Relaxed surfaces of PtZn2Ru3O12 (Cmmm)

Miller indices refer to the conventional cell with roughly a = 6.5 Å, b = 6.3 Å, c = 9.3 Å. A slab's termination, or an adsorbate's site, needn't be the most stable one. Unless it was free, the lattice is the bulk crystal's, which may come from another functional.

A (100) slab with H2O added as an adsorbate (2 H, 49 O, 4 Pt, 12 Ru and 8 Zn atoms), relaxed in RPBE with the first 36 atoms held:
75
Lattice="6.4418 0 0 0 9.4499 0 0 0 26.8924" pbc="T T F"
O 3.221 2.997 5.824
O 3.221 6.453 5.824
O 3.221 0 6.072
O 1.352 4.725 6.905
O 5.09 4.725 6.905
Ru 3.221 1.614 7.039
Ru 3.221 7.836 7.039
O 1.269 1.562 7.133
O 5.173 1.562 7.133
Ru 3.221 4.725 7.073
O 1.269 7.888 7.133
O 5.173 7.888 7.133
Pt 0 0 7.213
Zn 0 3.198 7.304
Zn 0 6.252 7.304
O 3.221 3.201 8.297
O 3.221 6.249 8.297
O 3.221 0 8.424
O 0 3.163 9.34
O 0 6.287 9.34
O 0 0 9.477
O 1.916 1.564 10.444
O 4.525 1.564 10.444
Zn 3.221 3.187 10.449
Zn 3.221 6.263 10.449
O 1.916 7.886 10.444
O 4.525 7.886 10.444
Pt 3.221 0 10.452
Ru 0 1.597 10.588
Ru 0 4.725 10.56
O 1.838 4.725 10.591
O 4.604 4.725 10.591
Ru 0 7.853 10.588
O 0 3.073 11.814
O 0 6.376 11.814
O 0 0 11.867
O 3.209 9.448 12.545
O 3.205 3.079 12.583
O 3.205 6.37 12.58
Ru 3.208 1.582 13.801
O 1.369 4.726 13.8
Ru 3.21 4.72 13.802
O 5.049 4.726 13.768
Ru 3.208 7.862 13.799
O 1.303 1.554 13.947
O 5.116 1.56 13.924
Zn 6.429 3.192 13.946
Zn 6.429 6.258 13.941
O 1.304 7.894 13.947
O 5.115 7.887 13.923
Pt 6.423 9.449 13.914
O 3.228 3.182 15.021
O 3.228 6.266 15.019
O 3.236 9.447 15.075
O 6.343 9.446 15.947
O 6.365 3.252 16.078
O 6.365 6.211 16.083
O 1.839 1.582 17.04
Zn 3.116 3.226 17.046
Zn 3.119 6.221 17.028
Pt 3.105 0.004 17.07
O 1.846 7.871 17.062
O 4.415 1.565 17.222
Ru 6.339 1.564 17.27
Ru 6.345 4.73 17.327
O 4.406 7.888 17.261
Ru 6.342 7.894 17.27
O 1.828 4.727 17.478
O 4.485 4.726 17.533
O 0.102 0.005 18.472
O 6.435 3.023 18.452
O 6.436 6.432 18.46
H 1.7 0.017 19.186
O 2.709 0.07 19.222
H 3.014 8.684 19.622

A (100) slab with H2O added as an adsorbate (2 H, 49 O, 4 Pt, 12 Ru and 8 Zn atoms), relaxed in RPBE with the first 36 atoms held:
75
Lattice="6.4418 0 0 0 9.4499 0 0 0 26.8924" pbc="T T F"
O 3.221 2.997 5.824
O 3.221 6.453 5.824
O 3.221 0 6.072
O 1.352 4.725 6.905
O 5.09 4.725 6.905
Ru 3.221 1.614 7.039
Ru 3.221 7.836 7.039
O 1.269 1.562 7.133
O 5.173 1.562 7.133
Ru 3.221 4.725 7.073
O 1.269 7.888 7.133
O 5.173 7.888 7.133
Pt 0 0 7.213
Zn 0 3.198 7.304
Zn 0 6.252 7.304
O 3.221 3.201 8.297
O 3.221 6.249 8.297
O 3.221 0 8.424
O 0 3.163 9.34
O 0 6.287 9.34
O 0 0 9.477
O 1.916 1.564 10.444
O 4.525 1.564 10.444
Zn 3.221 3.187 10.449
Zn 3.221 6.263 10.449
O 1.916 7.886 10.444
O 4.525 7.886 10.444
Pt 3.221 0 10.452
Ru 0 1.597 10.588
Ru 0 4.725 10.56
O 1.838 4.725 10.591
O 4.604 4.725 10.591
Ru 0 7.853 10.588
O 0 3.073 11.814
O 0 6.376 11.814
O 0 0 11.867
O 3.225 0.006 12.532
O 3.225 3.086 12.579
O 3.224 6.384 12.605
Ru 3.223 1.614 13.797
O 1.384 4.726 13.818
O 5.062 4.725 13.829
Ru 3.224 7.866 13.84
Pt 0.004 0.004 13.933
O 1.306 1.572 13.934
O 5.14 1.572 13.942
Ru 3.223 4.776 13.861
Zn 0.003 6.264 13.894
Zn 0.003 3.185 13.972
O 1.301 7.887 13.959
O 5.146 7.887 13.964
O 3.22 0.02 14.916
O 3.216 3.176 15.039
O 3.218 6.298 15.117
O 0.017 0.064 15.944
O 0.019 6.282 16.075
O 0.03 3.232 16.151
Zn 3.202 3.229 17.027
Pt 3.223 0.057 17.208
Ru 0.004 8.001 17.233
O 4.506 7.972 17.196
O 1.938 1.627 17.319
O 4.508 1.63 17.274
Ru 0 4.871 17.326
Zn 3.219 6.305 17.326
O 1.941 7.959 17.258
Ru 6.437 1.781 17.531
O 4.595 4.674 17.496
O 1.847 4.713 17.575
O 6.43 0.075 18.32
O 6.369 6.482 18.465
O 6.428 2.884 18.892
H 4.671 6.512 19.52
O 3.687 6.526 19.578
H 3.451 5.702 20.035

A (100) slab with NH3 added as an adsorbate (3 H, 1 N, 48 O, 4 Pt, 12 Ru and 8 Zn atoms), relaxed in RPBE with the first 36 atoms held:
76
Lattice="6.4418 0 0 0 9.4499 0 0 0 26.8924" pbc="T T F"
O 3.221 2.997 5.824
O 3.221 6.453 5.824
O 3.221 0 6.072
O 1.352 4.725 6.905
O 5.09 4.725 6.905
Ru 3.221 1.614 7.039
Ru 3.221 7.836 7.039
O 1.269 1.562 7.133
O 5.173 1.562 7.133
Ru 3.221 4.725 7.073
O 1.269 7.888 7.133
O 5.173 7.888 7.133
Pt 0 0 7.213
Zn 0 3.198 7.304
Zn 0 6.252 7.304
O 3.221 3.201 8.297
O 3.221 6.249 8.297
O 3.221 0 8.424
O 0 3.163 9.34
O 0 6.287 9.34
O 0 0 9.477
O 1.916 1.564 10.444
O 4.525 1.564 10.444
Zn 3.221 3.187 10.449
Zn 3.221 6.263 10.449
O 1.916 7.886 10.444
O 4.525 7.886 10.444
Pt 3.221 0 10.452
Ru 0 1.597 10.588
Ru 0 4.725 10.56
O 1.838 4.725 10.591
O 4.604 4.725 10.591
Ru 0 7.853 10.588
O 0 3.073 11.814
O 0 6.376 11.814
O 0 0 11.867
O 3.223 0 12.545
O 3.223 3.078 12.582
O 3.223 6.371 12.581
Ru 3.223 1.576 13.799
O 1.38 4.725 13.771
Ru 3.222 4.725 13.79
O 5.064 4.725 13.776
Ru 3.223 7.873 13.799
Pt 0.004 0 13.933
O 1.318 1.556 13.936
O 5.128 1.554 13.942
Zn 0.002 3.19 13.926
Zn 0.002 6.259 13.926
O 1.318 7.893 13.936
O 5.128 7.896 13.942
O 3.219 3.189 15.01
O 3.219 6.261 15.01
O 3.216 0 15.082
O 0.023 0 15.971
O 0.01 3.232 16.074
O 0.01 6.218 16.074
Zn 3.244 3.232 17.009
Zn 3.243 6.217 17.008
Pt 3.238 0 17.1
O 4.516 1.591 17.125
O 4.515 7.859 17.126
O 1.96 1.592 17.17
O 1.96 7.857 17.17
Ru 0.013 1.603 17.294
Ru 0.019 4.725 17.299
Ru 0.013 7.847 17.295
O 1.885 4.725 17.519
O 4.579 4.725 17.508
O 6.426 0 18.378
O 6.441 2.968 18.54
O 6.441 6.482 18.542
N 3.298 9.448 19.208
H 4.282 0.003 19.5
H 2.82 0.826 19.571
H 2.829 8.614 19.569

A (100) slab (48 O, 4 Pt, 12 Ru and 8 Zn atoms), relaxed in RPBE with the first 36 atoms held:
72
Lattice="6.4418 0 0 0 9.4499 0 0 0 26.8924" pbc="T T F"
O 3.221 2.997 5.824
O 3.221 6.453 5.824
O 3.221 0 6.072
O 1.352 4.725 6.905
O 5.09 4.725 6.905
Ru 3.221 1.614 7.039
Ru 3.221 7.836 7.039
O 1.269 1.562 7.133
O 5.173 1.562 7.133
Ru 3.221 4.725 7.073
O 1.269 7.888 7.133
O 5.173 7.888 7.133
Pt 0 0 7.213
Zn 0 3.198 7.304
Zn 0 6.252 7.304
O 3.221 3.201 8.297
O 3.221 6.249 8.297
O 3.221 0 8.424
O 0 3.163 9.34
O 0 6.287 9.34
O 0 0 9.477
O 1.916 1.564 10.444
O 4.525 1.564 10.444
Zn 3.221 3.187 10.449
Zn 3.221 6.263 10.449
O 1.916 7.886 10.444
O 4.525 7.886 10.444
Pt 3.221 0 10.452
Ru 0 1.597 10.588
Ru 0 4.725 10.56
O 1.838 4.725 10.591
O 4.604 4.725 10.591
Ru 0 7.853 10.588
O 0 3.073 11.814
O 0 6.376 11.814
O 0 0 11.867
O 3.219 0 12.525
O 3.219 3.074 12.578
O 3.219 6.375 12.578
Ru 3.219 1.596 13.804
O 1.383 4.725 13.799
Ru 3.22 4.725 13.832
O 5.057 4.725 13.798
Ru 3.219 7.854 13.804
Pt 6.44 0 13.939
O 1.302 1.563 13.947
O 5.136 1.563 13.946
Zn 0 3.187 13.943
Zn 0 6.263 13.944
O 1.302 7.887 13.947
O 5.136 7.887 13.946
O 3.219 0 14.913
O 3.219 3.162 15.052
O 3.219 6.287 15.052
O 6.439 0 15.968
O 6.438 3.202 16.092
O 6.438 6.248 16.092
Zn 3.22 3.198 17.088
Zn 3.22 6.252 17.087
Pt 3.218 0 17.181
O 1.95 1.56 17.258
O 4.486 1.559 17.257
Ru 6.44 1.612 17.347
Ru 6.44 4.725 17.32
Ru 6.44 7.837 17.348
O 1.95 7.889 17.258
O 4.486 7.89 17.257
O 1.868 4.725 17.484
O 4.569 4.725 17.483
O 6.439 0 18.321
O 6.437 3.001 18.56
O 6.438 6.449 18.561

A (100) slab with NH3 added as an adsorbate (3 H, 1 N, 48 O, 4 Pt, 12 Ru and 8 Zn atoms), relaxed in RPBE with the first 36 atoms held:
76
Lattice="6.4418 0 0 0 9.4499 0 0 0 26.8924" pbc="T T F"
O 3.221 2.997 5.824
O 3.221 6.453 5.824
O 3.221 0 6.072
O 1.352 4.725 6.905
O 5.09 4.725 6.905
Ru 3.221 1.614 7.039
Ru 3.221 7.836 7.039
O 1.269 1.562 7.133
O 5.173 1.562 7.133
Ru 3.221 4.725 7.073
O 1.269 7.888 7.133
O 5.173 7.888 7.133
Pt 0 0 7.213
Zn 0 3.198 7.304
Zn 0 6.252 7.304
O 3.221 3.201 8.297
O 3.221 6.249 8.297
O 3.221 0 8.424
O 0 3.163 9.34
O 0 6.287 9.34
O 0 0 9.477
O 1.916 1.564 10.444
O 4.525 1.564 10.444
Zn 3.221 3.187 10.449
Zn 3.221 6.263 10.449
O 1.916 7.886 10.444
O 4.525 7.886 10.444
Pt 3.221 0 10.452
Ru 0 1.597 10.588
Ru 0 4.725 10.56
O 1.838 4.725 10.591
O 4.604 4.725 10.591
Ru 0 7.853 10.588
O 0 3.073 11.814
O 0 6.376 11.814
O 0 0 11.867
O 3.221 0.001 12.554
O 3.221 3.081 12.6
O 3.221 6.36 12.586
Ru 3.222 1.57 13.818
O 1.376 4.726 13.81
Ru 3.223 4.719 13.799
O 5.069 4.726 13.807
Ru 3.222 7.87 13.805
Pt -0.001 0 13.927
O 1.313 1.557 13.946
O 5.131 1.559 13.943
Zn 0.002 3.193 13.884
O 1.315 7.892 13.932
O 5.13 7.89 13.929
Zn 0.002 6.264 13.951
O 3.224 3.183 15.038
O 3.224 6.265 15.005
O 3.229 9.438 15.101
O 6.432 9.425 15.943
O 6.438 3.193 16.068
O 6.439 6.172 16.127
Zn 3.224 6.191 16.986
Zn 3.223 3.222 17.051
O 1.915 7.808 17.149
Pt 3.215 9.423 17.13
Ru 0.001 1.488 17.215
O 1.946 1.561 17.179
O 4.489 1.559 17.213
O 4.516 7.81 17.178
Ru 0.001 4.604 17.323
Ru 0.002 7.69 17.484
O 1.877 4.74 17.554
O 4.57 4.739 17.561
O 0.005 2.978 18.43
O 0.018 9.419 18.35
O 0.002 6.658 18.9
N 3.169 9.419 19.235
H 2.199 0.1 19.538
H 3.756 0.731 19.587
H 3.529 8.534 19.599

A (100) slab (48 O, 4 Pt, 12 Ru and 8 Zn atoms), relaxed in RPBE with the first 36 atoms held:
72
Lattice="6.4418 0 0 0 9.4499 0 0 0 26.8924" pbc="T T F"
O 3.221 2.997 5.824
O 3.221 6.453 5.824
O 3.221 0 6.072
O 1.352 4.725 6.905
O 5.09 4.725 6.905
Ru 3.221 1.614 7.039
Ru 3.221 7.836 7.039
O 1.269 1.562 7.133
O 5.173 1.562 7.133
Ru 3.221 4.725 7.073
O 1.269 7.888 7.133
O 5.173 7.888 7.133
Pt 0 0 7.213
Zn 0 3.198 7.304
Zn 0 6.252 7.304
O 3.221 3.201 8.297
O 3.221 6.249 8.297
O 3.221 0 8.424
O 0 3.163 9.34
O 0 6.287 9.34
O 0 0 9.477
O 1.916 1.564 10.444
O 4.525 1.564 10.444
Zn 3.221 3.187 10.449
Zn 3.221 6.263 10.449
O 1.916 7.886 10.444
O 4.525 7.886 10.444
Pt 3.221 0 10.452
Ru 0 1.597 10.588
Ru 0 4.725 10.56
O 1.838 4.725 10.591
O 4.604 4.725 10.591
Ru 0 7.853 10.588
O 0 3.073 11.814
O 0 6.376 11.814
O 0 0 11.867
O 3.217 0.002 12.523
O 3.218 3.135 12.599
O 3.218 6.307 12.596
Ru 3.217 1.585 13.825
Ru 3.217 4.726 13.816
Ru 3.218 7.872 13.809
Pt 6.439 0.002 13.928
O 1.293 1.569 13.91
O 5.143 1.569 13.909
Zn 6.438 3.19 13.921
O 1.373 4.723 13.943
O 5.063 4.723 13.941
O 1.294 7.881 13.896
O 5.142 7.881 13.895
Zn 6.439 6.27 14.013
O 3.218 9.445 14.889
O 3.217 6.34 15.047
O 3.217 3.103 15.086
O 6.437 9.381 15.944
O 6.436 3.048 16.156
O 6.436 6.271 16.239
Zn 3.216 6.194 17.04
Zn 3.217 3.085 17.094
Ru 6.437 1.371 17.283
O 1.948 1.434 17.381
O 4.485 1.434 17.381
Ru 6.437 4.451 17.441
O 1.933 7.777 17.445
O 4.5 7.777 17.445
Pt 3.216 9.348 17.443
O 1.843 4.677 17.493
O 4.588 4.677 17.492
Ru 6.437 7.574 17.639
O 6.436 9.289 18.366
O 6.436 2.923 18.54
O 6.437 6.446 18.975
